Relaxed crystal structures

KAlGe2P4 (I-4m2), relaxed in r2SCAN:
{"group": "I-4m2", "cell": {"a": 3.745, "c": 25.396}, "sites": [["K", "2c", 0, 0.5, 0.25], ["Al", "2a", 0, 0, 0], ["Ge", "4e", 0, 0, 0.3853], ["P", "4f", 0, 0.5, 0.0551], ["P", "4f", 0, 0.5, 0.8324]]}

KAlSi2P4 (I-4m2), relaxed in r2SCAN:
{"group": "I-4m2", "cell": {"a": 3.667, "c": 25.108}, "sites": [["K", "2c", 0, 0.5, 0.25], ["Al", "2a", 0, 0, 0], ["Si", "4e", 0, 0, 0.3857], ["P", "4f", 0, 0.5, 0.0574], ["P", "4f", 0, 0.5, 0.8354]]}

LiGaGe3P4 (P21/m), relaxed in r2SCAN:
{"group": "P2_1/m", "cell": {"a": 6.321, "b": 7.34, "c": 8.553, "beta": 103.14}, "sites": [["Li", "2c", 0, 0, 0.5], ["Ga", "2e", 0.0513, 0.25, 0.1504], ["Ge", "2e", 0.9503, 0.25, 0.863], ["Ge", "4f", 0.5414, 0.0003, 0.1521], ["P", "2e", 0.7479, 0.25, 0.2693], ["P", "2e", 0.2422, 0.25, 0.734], ["P", "4f", 0.2466, -0.0053, 0.2723]]}

NaBe2Ge3P7 (Pmmn), relaxed in r2SCAN:
{"group": "Pmmn", "origin": 1, "cell": {"a": 3.6, "b": 7.416, "c": 18.765}, "sites": [["Na", "2a", 0, 0, 0.5762], ["Be", "2a", 0, 0, 0.0971], ["Be", "2b", 0, 0.5, 0.0971], ["Ge", "2a", 0, 0, 0.379], ["Ge", "4e", 0, 0.2506, 0.7646], ["P", "4e", 0, 0.2501, 0.0372], ["P", "2a", 0, 0, 0.8402], ["P", "2b", 0, 0.5, 0.8404], ["P", "4e", 0, 0.2685, 0.3137], ["P", "2b", 0, 0.5, 0.5474]]}
